Relaxed surfaces of Co3Sc4Cd3 (P4/mmm)

Miller indices refer to the conventional cell with roughly a = 3.2 Å, c = 17.6 Å. A slab's termination, or an adsorbate's site, needn't be the most stable one. Unless it was free, the lattice is the bulk crystal's, which may come from another functional.

A (001) slab (6 Cd, 6 Co and 8 Sc atoms, net moment 0.1 μB), relaxed in r2SCAN with the first 15 atoms held:
20
Lattice="3.188 0 0 0 3.188 0 0 0 48.1555" pbc="T T F"
Sc 1.594 1.594 11.636
Co 0 0 13.087
Sc 1.594 1.594 14.716
Co 0 0 16.271
Sc 1.594 1.594 17.825
Co 0 0 19.455
Sc 1.594 1.594 20.906
Cd 0 0 23.064
Cd 1.594 1.594 25.092
Cd 0 0 27.12
Sc 1.594 1.594 29.278
Co 0 0 30.729
Sc 1.594 1.594 32.358
Co 0 0 33.913
Sc 1.594 1.594 35.467
Cd 1.594 1.594 7.497
Cd 0 0 9.482
Co 0 0 37.097
Sc 1.594 1.594 38.542
Cd 0 0 40.666

A (110) slab (30 Cd, 30 Co and 40 Sc atoms), relaxed in r2SCAN:
100
Lattice="4.5086 0 0 0 35.2836 0 0 0 23.9171" pbc="T T F"
Cd 2.254 8.821 7.229
Cd 2.254 26.463 7.229
Sc 2.254 4.738 7.379
Cd 0 6.907 7.434
Cd 0 10.735 7.434
Sc 2.254 12.903 7.379
Sc 2.254 22.38 7.379
Cd 0 24.549 7.434
Cd 0 28.376 7.434
Sc 2.254 30.545 7.379
Sc 2.254 1.59 7.541
Sc 2.254 16.051 7.541
Sc 2.254 19.232 7.541
Sc 2.254 33.693 7.541
Co 0 0 7.647
Co 0 3.18 7.638
Co 0 14.462 7.638
Co 0 17.642 7.647
Co 0 20.822 7.638
Co 0 32.104 7.638
Co 2.254 0 9.718
Sc 0 1.584 9.748
Co 2.254 3.253 9.668
Sc 0 4.701 9.66
Cd 2.254 6.819 9.652
Cd 2.254 10.823 9.652
Sc 0 12.94 9.66
Co 2.254 14.388 9.668
Sc 0 16.058 9.748
Co 2.254 17.642 9.718
Sc 0 19.225 9.748
Co 2.254 20.895 9.668
Sc 0 22.343 9.66
Cd 2.254 24.461 9.652
Cd 2.254 28.464 9.652
Sc 0 30.582 9.66
Co 2.254 32.03 9.668
Sc 0 33.7 9.748
Cd 0 8.821 9.785
Cd 0 26.463 9.785
Co 0 0 11.959
Sc 2.254 1.574 11.959
Co 0 3.246 11.959
Sc 2.254 4.659 11.959
Cd 0 6.763 11.959
Cd 2.254 8.821 11.959
Cd 0 10.878 11.959
Sc 2.254 12.983 11.959
Co 0 14.395 11.959
Sc 2.254 16.068 11.959
Co 0 17.642 11.959
Sc 2.254 19.216 11.959
Co 0 20.888 11.959
Sc 2.254 22.3 11.959
Cd 0 24.405 11.959
Cd 2.254 26.463 11.959
Cd 0 28.52 11.959
Sc 2.254 30.625 11.959
Co 0 32.037 11.959
Sc 2.254 33.71 11.959
Cd 0 8.821 14.132
Cd 0 26.463 14.132
Co 2.254 0 14.199
Sc 0 1.584 14.169
Co 2.254 3.253 14.249
Co 2.254 14.388 14.249
Sc 0 16.058 14.169
Co 2.254 17.642 14.199
Sc 0 19.225 14.169
Co 2.254 20.895 14.249
Co 2.254 32.03 14.249
Sc 0 33.7 14.169
Sc 0 4.701 14.257
Cd 2.254 6.819 14.265
Cd 2.254 10.823 14.265
Sc 0 12.94 14.257
Sc 0 22.343 14.257
Cd 2.254 24.461 14.265
Cd 2.254 28.464 14.265
Sc 0 30.582 14.257
Co 0 0 16.27
Co 0 3.18 16.279
Co 0 14.462 16.279
Co 0 17.642 16.27
Co 0 20.822 16.279
Co 0 32.104 16.279
Sc 2.254 1.59 16.377
Sc 2.254 16.051 16.377
Sc 2.254 19.232 16.377
Sc 2.254 33.693 16.377
Sc 2.254 4.738 16.538
Cd 0 6.907 16.483
Cd 0 10.735 16.483
Sc 2.254 12.903 16.538
Sc 2.254 22.38 16.538
Cd 0 24.549 16.483
Cd 0 28.376 16.483
Sc 2.254 30.545 16.538
Cd 2.254 8.821 16.688
Cd 2.254 26.463 16.688

A (105) slab (30 Cd, 30 Co and 40 Sc atoms), relaxed in r2SCAN with the first 24 atoms held:
100
Lattice="3.188 0 0 0 47.5529 0 0 0 25.2436" pbc="T T F"
Sc 1.594 21.406 10.697
Sc 1.594 45.183 10.697
Sc 1.594 8.782 12.181
Sc 1.594 32.559 12.181
Co 0 6.637 12.391
Cd 0 11.452 12.445
Co 0 30.414 12.391
Cd 0 35.229 12.445
Sc 1.594 4.359 12.481
Sc 1.594 28.136 12.481
Co 0 2.137 12.622
Cd 1.594 14.026 12.622
Co 0 25.914 12.622
Cd 1.594 37.802 12.622
Cd 0 16.599 12.799
Sc 1.594 23.692 12.762
Cd 0 40.375 12.799
Sc 1.594 47.468 12.762
Co 0 21.414 12.853
Co 0 45.19 12.853
Sc 1.594 19.269 13.063
Sc 1.594 43.045 13.063
Sc 1.594 6.645 14.546
Sc 1.594 30.421 14.546
Sc 1.594 12.773 7.263
Sc 1.594 36.55 7.263
Cd 0 15.557 7.361
Cd 0 39.333 7.361
Cd 1.594 18.18 7.7
Cd 1.594 41.956 7.7
Sc 1.594 8.687 7.804
Sc 1.594 32.464 7.804
Co 0 10.87 7.944
Co 0 34.647 7.944
Cd 0 20.766 8.016
Cd 0 44.542 8.016
Sc 1.594 4.103 8.102
Co 0 6.352 8.056
Sc 1.594 27.88 8.102
Co 0 30.128 8.056
Sc 1.594 23.584 8.276
Sc 1.594 47.36 8.276
Co 0 1.848 8.379
Co 0 25.624 8.379
Sc 1.594 10.95 9.909
Cd 0 13.612 9.851
Sc 1.594 34.727 9.909
Cd 0 37.388 9.851
Co 0 8.754 10.007
Co 0 32.531 10.007
Sc 1.594 6.482 10.129
Sc 1.594 30.258 10.129
Co 0 4.258 10.244
Cd 1.594 16.135 10.196
Co 0 28.035 10.244
Cd 1.594 39.912 10.196
Cd 0 18.692 10.408
Cd 0 42.469 10.408
Sc 1.594 2.015 10.453
Co 0 23.533 10.505
Sc 1.594 25.791 10.453
Co 0 47.31 10.505
Co 0 4.518 14.738
Co 0 28.294 14.738
Sc 1.594 2.26 14.791
Cd 0 9.359 14.836
Sc 1.594 26.036 14.791
Cd 0 33.135 14.836
Co 0 0.016 15
Cd 1.594 11.916 15.048
Co 0 23.793 15
Cd 1.594 35.693 15.048
Sc 1.594 21.57 15.114
Sc 1.594 45.346 15.114
Co 0 19.297 15.237
Co 0 43.073 15.237
Sc 1.594 17.101 15.335
Sc 1.594 40.877 15.335
Cd 0 14.44 15.393
Cd 0 38.216 15.393
Co 0 2.427 16.864
Co 0 26.203 16.864
Sc 1.594 4.467 16.967
Sc 1.594 28.244 16.967
Sc 1.594 0.171 17.141
Sc 1.594 23.948 17.141
Cd 0 7.285 17.227
Co 0 21.699 17.188
Cd 0 31.062 17.227
Co 0 45.476 17.188
Co 0 17.181 17.299
Co 0 40.957 17.299
Sc 1.594 19.364 17.44
Sc 1.594 43.14 17.44
Cd 1.594 9.871 17.544
Cd 1.594 33.648 17.544
Cd 0 12.494 17.883
Cd 0 36.271 17.883
Sc 1.594 15.278 17.98
Sc 1.594 39.054 17.98

A (001) slab (12 Cd, 12 Co and 16 Sc atoms), relaxed in r2SCAN:
40
Lattice="3.188 0 0 0 6.3761 0 0 0 50.1836" pbc="T T F"
Cd 1.594 4.782 7.581
Cd 0 0.093 9.407
Cd 0 3.095 9.407
Sc 1.594 1.594 11.631
Sc 1.594 4.782 11.646
Co 0 3.191 13.096
Co 0 6.373 13.096
Sc 1.594 1.594 14.717
Sc 1.594 4.782 14.727
Co 0 0.001 16.272
Co 0 3.187 16.272
Sc 1.594 1.594 17.824
Sc 1.594 4.782 17.828
Co 0 -0.001 19.455
Co 0 3.189 19.455
Sc 1.594 1.594 20.904
Sc 1.594 4.782 20.906
Cd 0 0.001 23.065
Cd 0 3.187 23.065
Cd 1.594 1.594 25.093
Cd 1.594 4.782 25.091
Cd 0 -0.001 27.119
Cd 0 3.189 27.119
Sc 1.594 1.594 29.277
Sc 1.594 4.782 29.28
Co 0 0.001 30.728
Co 0 3.187 30.728
Sc 1.594 1.594 32.356
Sc 1.594 4.782 32.359
Co 0 3.189 33.911
Co 0 6.375 33.911
Sc 1.594 1.594 35.456
Sc 1.594 4.782 35.466
Co 0 0.003 37.087
Co 0 3.185 37.087
Sc 1.594 1.594 38.538
Sc 1.594 4.782 38.552
Cd 0 3.281 40.776
Cd 0 6.283 40.776
Cd 1.594 1.594 42.603

A (223) slab (30 Cd, 30 Co and 40 Sc atoms, net moment 0.1 μB), relaxed in r2SCAN with the first 43 atoms held:
100
Lattice="4.5086 0 0 2.2543 35.9258 0 0 0 27.4203" pbc="T T F"
Co 2.254 2.703 11.542
Co 4.509 14.199 11.45
Cd 4.509 26.414 11.496
Sc 4.509 4.128 11.815
Sc 2.254 15.8 11.757
Cd 2.254 28.406 11.878
Co 4.509 17.326 12.05
Cd 2.254 6.247 12.221
Sc 2.254 18.853 12.342
Sc 4.509 30.525 12.284
Cd 4.509 8.239 12.603
Co 4.509 20.453 12.649
Co 2.254 31.95 12.557
Sc 2.254 21.878 12.922
Sc 4.509 33.551 12.864
Cd 2.254 10.231 12.985
Co 2.254 35.077 13.157
Cd 4.509 23.998 13.328
Sc 2.254 0.678 13.449
Sc 4.509 12.35 13.391
Co 2.254 13.775 13.664
Cd 2.254 25.99 13.71
Co 4.509 2.278 13.756
Sc 2.254 3.703 14.029
Sc 4.509 15.375 13.971
Cd 4.509 27.981 14.092
Co 2.254 16.902 14.264
Cd 4.509 5.823 14.435
Sc 2.254 30.101 14.498
Sc 4.509 18.429 14.556
Cd 2.254 7.814 14.817
Co 4.509 31.526 14.771
Co 2.254 20.029 14.863
Sc 4.509 21.454 15.136
Sc 2.254 33.126 15.078
Cd 4.509 9.806 15.199
Co 4.509 34.653 15.371
Cd 2.254 23.573 15.542
Sc 2.254 11.926 15.605
Sc 4.509 0.254 15.663
Co 4.509 13.351 15.878
Cd 4.509 25.565 15.924
Co 2.254 1.854 15.97
Cd 2.254 29.121 7.778
Sc 4.509 31.317 7.875
Cd 4.509 9.243 8.322
Co 2.254 32.79 8.345
Sc 4.509 34.36 8.511
Cd 2.254 11.069 8.584
Sc 4.509 13.102 8.949
Co 2.254 35.89 8.899
Sc 2.254 1.532 9.103
Cd 2.254 26.652 9.346
Co 2.254 14.583 9.434
Co 4.509 3.061 9.519
Sc 2.254 4.609 9.576
Sc 4.509 16.174 9.595
Cd 4.509 28.73 9.62
Cd 4.509 6.612 9.9
Co 2.254 17.714 9.977
Cd 2.254 8.428 10.136
Sc 2.254 30.95 10.093
Sc 4.509 19.28 10.187
Co 4.509 32.37 10.33
Co 2.254 20.814 10.614
Sc 4.509 22.35 10.679
Sc 2.254 33.968 10.692
Cd 4.509 10.639 10.894
Co 4.509 35.502 10.949
Cd 2.254 24.377 11.06
Sc 2.254 12.756 11.184
Sc 4.509 1.1 11.274
Sc 2.254 14.955 16.145
Sc 4.509 3.291 16.234
Cd 2.254 27.601 16.361
Co 4.509 16.476 16.471
Cd 2.254 5.561 16.734
Sc 2.254 18.011 16.729
Sc 4.509 29.625 16.741
Co 2.254 31.163 16.806
Co 4.509 19.608 17.09
Sc 4.509 32.69 17.231
Cd 4.509 7.59 17.276
Sc 2.254 21.029 17.328
Cd 2.254 9.409 17.416
Co 2.254 34.256 17.443
Sc 4.509 11.443 17.83
Cd 4.509 23.249 17.801
Sc 4.509 35.779 17.823
Co 2.254 12.995 17.903
Co 4.509 1.435 17.978
Cd 2.254 25.327 18.075
Sc 4.509 14.523 18.317
Sc 2.254 2.872 18.449
Co 2.254 16.085 18.52
Cd 4.509 5.03 18.616
Sc 4.509 17.617 18.909
Co 2.254 19.189 19.077
Sc 4.509 20.66 19.545
Cd 2.254 22.858 19.642

A (111) slab (30 Cd, 30 Co and 40 Sc atoms, net moment 0.1 μB), relaxed in r2SCAN:
100
Lattice="4.5086 0 0 0 35.5705 0 0 0 26.0805" pbc="T T F"
Cd 0 8.674 7.609
Cd 2.254 10.465 7.744
Cd 0 28.282 7.842
Sc 2.254 30.479 7.902
Sc 0 12.463 8.023
Co 0 31.953 8.336
Co 2.254 13.961 8.423
Sc 2.254 33.528 8.449
Sc 0 15.571 8.471
Co 2.254 17.135 8.749
Sc 0 18.726 8.82
Co 0 35.067 8.78
Sc 2.254 1.066 8.908
Co 2.254 20.3 9.134
Sc 0 21.862 9.091
Co 0 2.626 9.239
Sc 2.254 4.149 9.161
Cd 0 6.126 9.328
Cd 0 25.754 9.302
Cd 2.254 23.933 9.354
Cd 2.254 7.932 9.453
Cd 2.254 27.832 9.713
Sc 0 30.147 10.123
Cd 0 10.123 10.165
Sc 2.254 12.247 10.293
Co 2.254 31.588 10.328
Co 0 13.699 10.429
Sc 0 33.208 10.639
Sc 2.254 15.335 10.666
Co 0 16.903 10.807
Co 2.254 34.764 10.837
Sc 2.254 18.462 11.017
Sc 0 0.758 11.09
Co 0 20.108 11.142
Co 2.254 2.419 11.268
Sc 2.254 21.562 11.345
Sc 0 3.85 11.477
Cd 0 23.721 11.613
Cd 2.254 5.883 11.694
Cd 2.254 25.728 11.821
Cd 0 7.765 11.968
Cd 0 27.663 11.967
Cd 2.254 9.798 12.227
Sc 2.254 29.788 12.329
Sc 0 12.04 12.533
Co 0 31.221 12.566
Co 2.254 13.466 12.688
Sc 2.254 32.863 12.816
Sc 0 15.093 12.866
Co 2.254 16.642 13.04
Co 0 34.428 13.04
Sc 0 18.192 13.215
Sc 2.254 0.422 13.265
Co 2.254 19.819 13.392
Co 0 2.064 13.515
Sc 0 21.244 13.548
Sc 2.254 3.496 13.751
Cd 2.254 23.487 13.853
Cd 0 5.622 14.114
Cd 0 25.52 14.112
Cd 2.254 7.557 14.26
Cd 2.254 27.401 14.387
Cd 0 9.563 14.467
Sc 0 29.435 14.603
Sc 2.254 11.722 14.736
Co 2.254 30.866 14.812
Co 0 13.177 14.938
Sc 0 32.526 14.99
Sc 2.254 14.823 15.064
Co 2.254 34.091 15.243
Co 0 16.381 15.273
Sc 0 0.076 15.442
Sc 2.254 17.949 15.414
Co 0 19.586 15.652
Co 2.254 1.696 15.752
Sc 2.254 21.038 15.787
Cd 0 23.161 15.915
Sc 0 3.137 15.958
Cd 2.254 5.453 16.367
Cd 2.254 25.353 16.628
Cd 2.254 9.351 16.727
Cd 0 7.531 16.779
Cd 0 27.158 16.753
Co 0 30.659 16.841
Co 2.254 12.984 16.947
Sc 2.254 29.136 16.92
Sc 0 11.423 16.99
Sc 2.254 32.218 17.172
Sc 0 14.558 17.26
Co 2.254 16.15 17.331
Co 0 33.788 17.3
Sc 0 17.714 17.61
Sc 2.254 35.327 17.631
Co 0 1.332 17.745
Co 2.254 19.324 17.658
Sc 0 20.821 18.057
Sc 2.254 2.806 18.179
Cd 0 5.003 18.238
Cd 2.254 22.819 18.337
Cd 0 24.61 18.472

A (111) slab (30 Cd, 30 Co and 40 Sc atoms), relaxed in r2SCAN with the first 36 atoms held:
100
Lattice="4.5086 0 0 0 35.5705 0 0 0 25.8234" pbc="T T F"
Sc 2.254 0.97 11.001
Sc 0 18.756 11.001
Co 0 2.587 11.208
Co 2.254 20.372 11.208
Sc 2.254 4.026 11.392
Sc 0 21.811 11.392
Cd 0 6.167 11.665
Cd 2.254 23.952 11.665
Cd 2.254 8.178 11.922
Cd 0 25.964 11.922
Cd 0 10.19 12.179
Cd 2.254 27.975 12.179
Sc 2.254 12.33 12.453
Sc 0 30.116 12.453
Co 0 13.77 12.637
Co 2.254 31.555 12.637
Sc 2.254 15.386 12.843
Sc 0 33.171 12.843
Co 0 16.928 13.04
Co 2.254 34.713 13.04
Sc 0 0.685 13.237
Sc 2.254 18.47 13.237
Co 2.254 2.301 13.444
Co 0 20.086 13.444
Sc 0 3.74 13.628
Sc 2.254 21.526 13.628
Cd 2.254 5.881 13.901
Cd 0 23.666 13.901
Cd 0 7.893 14.158
Cd 2.254 25.678 14.158
Cd 2.254 9.904 14.415
Cd 0 27.69 14.415
Sc 0 12.045 14.689
Sc 2.254 29.83 14.689
Co 2.254 13.484 14.873
Co 0 31.269 14.873
Cd 2.254 8.904 7.582
Cd 0 26.689 7.582
Cd 0 10.74 7.717
Cd 2.254 28.525 7.717
Sc 2.254 12.792 7.955
Sc 0 30.578 7.955
Co 0 14.304 8.37
Sc 2.254 15.899 8.442
Co 2.254 32.089 8.37
Sc 0 33.684 8.442
Co 0 17.454 8.726
Co 2.254 35.239 8.726
Sc 0 1.26 8.823
Sc 2.254 19.045 8.823
Sc 0 4.367 9.127
Sc 2.254 22.152 9.127
Co 2.254 2.824 9.155
Co 0 20.609 9.155
Cd 2.254 6.389 9.327
Cd 0 24.174 9.327
Cd 0 8.222 9.453
Cd 2.254 26.007 9.453
Cd 2.254 10.464 10.062
Cd 0 28.249 10.062
Sc 0 12.577 10.215
Sc 2.254 30.363 10.215
Co 2.254 14.015 10.377
Co 0 31.8 10.377
Sc 0 15.648 10.638
Sc 2.254 33.433 10.638
Co 2.254 17.209 10.799
Co 0 34.994 10.799
Sc 0 15.104 15.038
Sc 2.254 32.889 15.038
Co 2.254 16.64 15.266
Co 0 34.425 15.266
Sc 2.254 0.411 15.43
Sc 0 18.196 15.43
Co 0 2.021 15.696
Co 2.254 19.807 15.696
Sc 2.254 3.472 15.857
Sc 0 21.258 15.857
Cd 0 5.763 16.216
Cd 2.254 23.548 16.216
Cd 2.254 7.813 16.614
Cd 0 25.598 16.614
Cd 0 9.643 16.654
Cd 2.254 27.428 16.654
Sc 2.254 11.7 16.938
Co 0 13.255 16.915
Sc 0 29.486 16.938
Co 2.254 31.04 16.915
Sc 2.254 14.802 17.232
Sc 0 32.587 17.232
Co 0 16.376 17.336
Co 2.254 34.161 17.336
Sc 0 0.13 17.629
Sc 2.254 17.915 17.629
Co 2.254 1.714 17.696
Co 0 19.499 17.696
Sc 0 3.18 18.098
Cd 2.254 5.351 18.128
Sc 2.254 20.965 18.098
Cd 0 23.137 18.128

A (221) slab (30 Cd, 30 Co and 40 Sc atoms, net moment 0.1 μB), relaxed in r2SCAN with the first 38 atoms held:
100
Lattice="4.5086 0 0 2.2543 35.3555 0 0 0 26.0191" pbc="T T F"
Cd 4.509 10.539 10.954
Sc 2.254 12.693 11.091
Co 4.509 14.141 11.184
Sc 2.254 15.767 11.288
Co 4.509 17.318 11.387
Sc 2.254 18.87 11.486
Co 4.509 20.496 11.59
Sc 2.254 21.944 11.682
Cd 4.509 24.097 11.82
Cd 2.254 26.121 11.949
Cd 4.509 28.145 12.079
Sc 2.254 30.299 12.216
Co 4.509 31.747 12.309
Sc 2.254 33.373 12.413
Co 4.509 34.924 12.512
Sc 4.509 1.12 12.611
Co 2.254 2.746 12.715
Sc 4.509 4.194 12.807
Cd 2.254 6.348 12.945
Cd 4.509 8.372 13.074
Cd 2.254 10.396 13.204
Sc 4.509 12.549 13.341
Co 2.254 13.997 13.434
Sc 4.509 15.623 13.538
Co 2.254 17.175 13.637
Sc 4.509 18.726 13.736
Co 2.254 20.352 13.84
Sc 4.509 21.8 13.932
Cd 2.254 23.954 14.07
Cd 4.509 25.978 14.199
Cd 2.254 28.002 14.328
Sc 4.509 30.155 14.466
Co 2.254 31.603 14.558
Sc 4.509 33.229 14.662
Co 2.254 34.781 14.761
Sc 2.254 0.976 14.861
Co 4.509 2.603 14.965
Sc 2.254 4.051 15.057
Cd 2.254 26.579 7.573
Cd 4.509 28.42 7.593
Sc 2.254 30.49 7.699
Co 4.509 32.024 8.021
Sc 2.254 33.626 7.993
Sc 4.509 1.442 8.191
Co 4.509 35.205 8.194
Sc 4.509 4.59 8.253
Co 2.254 3.023 8.405
Cd 2.254 6.743 8.439
Cd 4.509 8.691 8.405
Cd 2.254 10.606 8.73
Sc 4.509 12.746 8.814
Co 2.254 14.28 9.119
Sc 4.509 15.871 9.096
Co 2.254 17.448 9.282
Sc 4.509 19.031 9.296
Sc 4.509 22.146 9.4
Co 2.254 20.608 9.526
Cd 2.254 24.172 9.472
Cd 4.509 26.012 9.487
Cd 2.254 28.291 9.948
Sc 4.509 30.411 9.969
Co 2.254 31.856 10.037
Sc 4.509 33.506 10.2
Co 2.254 35.074 10.261
Sc 2.254 1.288 10.398
Co 4.509 2.95 10.433
Sc 2.254 4.396 10.534
Cd 4.509 6.509 10.657
Cd 2.254 8.506 10.886
Cd 4.509 6.209 15.223
Cd 2.254 8.234 15.262
Cd 4.509 10.227 15.491
Sc 2.254 12.337 15.614
Co 4.509 13.784 15.714
Sc 2.254 15.442 15.747
Co 4.509 17.009 15.882
Sc 2.254 18.572 15.94
Co 4.509 20.206 16.107
Sc 2.254 21.662 16.174
Cd 4.509 23.974 16.386
Cd 4.509 27.882 16.578
Co 4.509 31.493 16.625
Cd 2.254 26.057 16.66
Sc 2.254 29.95 16.734
Sc 2.254 33.069 16.853
Co 4.509 34.648 16.866
Co 2.254 2.461 17.031
Sc 4.509 0.869 17.053
Sc 4.509 3.991 17.339
Cd 2.254 6.135 17.426
Cd 2.254 9.993 17.712
Co 2.254 13.706 17.743
Cd 4.509 8.055 17.759
Sc 4.509 12.139 17.895
Sc 4.509 15.279 17.953
Co 2.254 16.868 17.953
Co 2.254 20.019 18.117
Sc 4.509 18.428 18.152
Cd 2.254 23.685 18.318
Sc 4.509 21.508 18.429

A (104) slab (30 Cd, 30 Co and 40 Sc atoms), relaxed in r2SCAN with the first 30 atoms held:
100
Lattice="3.188 0 0 0 43.5361 0 0 0 27.8186" pbc="T T F"
Co 0 0.713 11.899
Co 0 22.481 11.899
Sc 1.594 20.226 12.236
Sc 1.594 41.994 12.236
Co 0 18.033 12.617
Co 0 39.801 12.617
Sc 1.594 15.839 12.999
Sc 1.594 37.607 12.999
Co 0 13.585 13.336
Co 0 35.353 13.336
Cd 0 8.792 13.806
Sc 1.594 11.475 13.778
Cd 0 30.561 13.806
Sc 1.594 33.243 13.778
Cd 1.594 6.215 13.909
Cd 1.594 27.983 13.909
Sc 1.594 0.955 14.041
Cd 0 3.638 14.013
Sc 1.594 22.723 14.041
Cd 0 25.406 14.013
Co 0 20.613 14.483
Co 0 42.381 14.483
Sc 1.594 18.359 14.82
Sc 1.594 40.127 14.82
Co 0 16.165 15.201
Co 0 37.933 15.201
Sc 1.594 13.972 15.582
Sc 1.594 35.74 15.582
Co 0 11.717 15.92
Co 0 33.485 15.92
Co 0 0.112 7.715
Sc 1.594 19.234 7.922
Sc 1.594 41.37 7.985
Co 0 39.082 8.399
Cd 0 7.194 8.494
Cd 0 12.444 8.55
Sc 1.594 15.292 8.507
Co 0 17.335 8.486
Cd 0 29.095 8.536
Cd 0 34.24 8.54
Sc 1.594 37.045 8.514
Cd 1.594 9.841 8.565
Cd 1.594 31.683 8.55
Sc 1.594 4.41 8.674
Sc 1.594 26.39 8.778
Co 0 2.545 9.456
Co 0 24.491 9.496
Sc 1.594 0.369 9.709
Sc 1.594 22.099 9.717
Co 0 19.912 9.986
Co 0 41.667 10.03
Sc 1.594 17.669 10.521
Sc 1.594 39.45 10.462
Co 0 15.437 10.74
Co 0 37.224 10.744
Sc 1.594 13.351 11.125
Sc 1.594 35.129 11.126
Cd 0 5.519 11.175
Cd 0 10.635 11.196
Cd 0 32.422 11.191
Cd 1.594 8.066 11.264
Cd 0 27.316 11.282
Cd 1.594 29.866 11.263
Sc 1.594 2.871 11.486
Sc 1.594 24.64 11.506
Sc 1.594 9.559 16.333
Sc 1.594 31.326 16.312
Cd 0 28.65 16.537
Cd 0 1.796 16.623
Cd 1.594 4.364 16.555
Cd 0 6.911 16.643
Cd 0 23.544 16.627
Cd 1.594 26.1 16.556
Sc 1.594 20.837 16.692
Sc 1.594 42.615 16.693
Co 0 18.742 17.075
Co 0 40.53 17.079
Sc 1.594 38.297 17.298
Sc 1.594 16.516 17.357
Co 0 14.299 17.788
Co 0 36.054 17.832
Sc 1.594 12.061 18.109
Sc 1.594 33.867 18.102
Co 0 31.475 18.323
Co 0 9.885 18.363
Sc 1.594 29.576 19.04
Sc 1.594 8.021 19.144
Cd 1.594 2.589 19.254
Cd 0 5.236 19.325
Sc 1.594 18.921 19.305
Cd 0 21.726 19.279
Cd 1.594 24.283 19.268
Cd 0 26.871 19.282
Co 0 38.631 19.333
Sc 1.594 40.675 19.311
Cd 0 43.523 19.269
Co 0 16.885 19.419
Sc 1.594 14.596 19.834
Sc 1.594 36.732 19.897
Co 0 12.318 20.104

A (203) slab (24 Cd, 24 Co and 32 Sc atoms, net moment 4.4 μB), relaxed in r2SCAN with the first 28 atoms held:
80
Lattice="3.188 0 0 0 36.5568 0 0 0 27.2887" pbc="T T F"
Co 0 12.286 11.639
Cd 1.594 6.429 11.703
Co 0 0.571 11.767
Sc 1.594 20.25 12.146
Sc 1.594 32.137 12.065
Cd 0 26.664 12.233
Co 0 15.359 12.472
Cd 0 4.054 12.711
Sc 1.594 10.469 12.798
Sc 1.594 35.138 12.879
Cd 1.594 24.29 13.241
Co 0 30.148 13.178
Co 0 18.432 13.305
Sc 1.594 13.442 13.604
Sc 1.594 1.554 13.685
Cd 0 7.969 13.772
Co 0 33.221 14.011
Cd 0 21.915 14.249
Sc 1.594 28.33 14.337
Sc 1.594 16.442 14.417
Co 0 11.452 14.716
Cd 1.594 5.594 14.78
Co 0 36.294 14.844
Sc 1.594 31.303 15.142
Sc 1.594 19.416 15.223
Cd 0 25.83 15.31
Co 0 14.525 15.549
Cd 0 3.22 15.788
Sc 1.594 14.774 7.61
Cd 0 9.665 7.658
Co 0 35.311 8.006
Cd 0 23.493 8.134
Sc 1.594 29.982 8.251
Cd 1.594 7.201 8.44
Sc 1.594 17.918 8.389
Co 0 1.099 8.766
Co 0 13.185 8.761
Cd 0 27.447 8.965
Sc 1.594 33.066 9.035
Sc 1.594 21.04 9.089
Cd 0 4.788 9.278
Co 0 16.108 9.363
Sc 1.594 11.307 9.667
Cd 1.594 25.231 10.045
Co 0 31.032 10.004
Sc 1.594 35.964 9.955
Co 0 19.203 10.128
Sc 1.594 2.431 10.522
Sc 1.594 14.252 10.614
Cd 0 8.769 10.725
Co 0 34.006 10.939
Cd 0 22.788 11.154
Sc 1.594 29.175 11.219
Sc 1.594 17.251 11.379
Sc 1.594 9.555 15.893
Sc 1.594 34.313 15.916
Cd 1.594 23.523 16.291
Co 0 29.316 16.268
Co 0 17.575 16.385
Sc 1.594 12.59 16.575
Sc 1.594 0.736 16.754
Co 0 32.396 17.151
Sc 1.594 27.386 17.407
Sc 1.594 15.565 17.479
Cd 0 21.115 17.454
Co 0 10.613 17.578
Cd 1.594 5.243 17.929
Cd 0 7.871 17.973
Co 0 35.477 17.971
Sc 1.594 30.382 18.136
Sc 1.594 18.547 18.368
Co 0 13.351 18.528
Cd 0 2.699 18.791
Sc 1.594 33.569 18.888
Co 0 28.321 19.119
Co 0 16.757 19.18
Cd 0 25.471 19.209
Sc 1.594 11.391 19.347
Cd 1.594 22.967 19.257
Sc 1.594 0.104 19.688
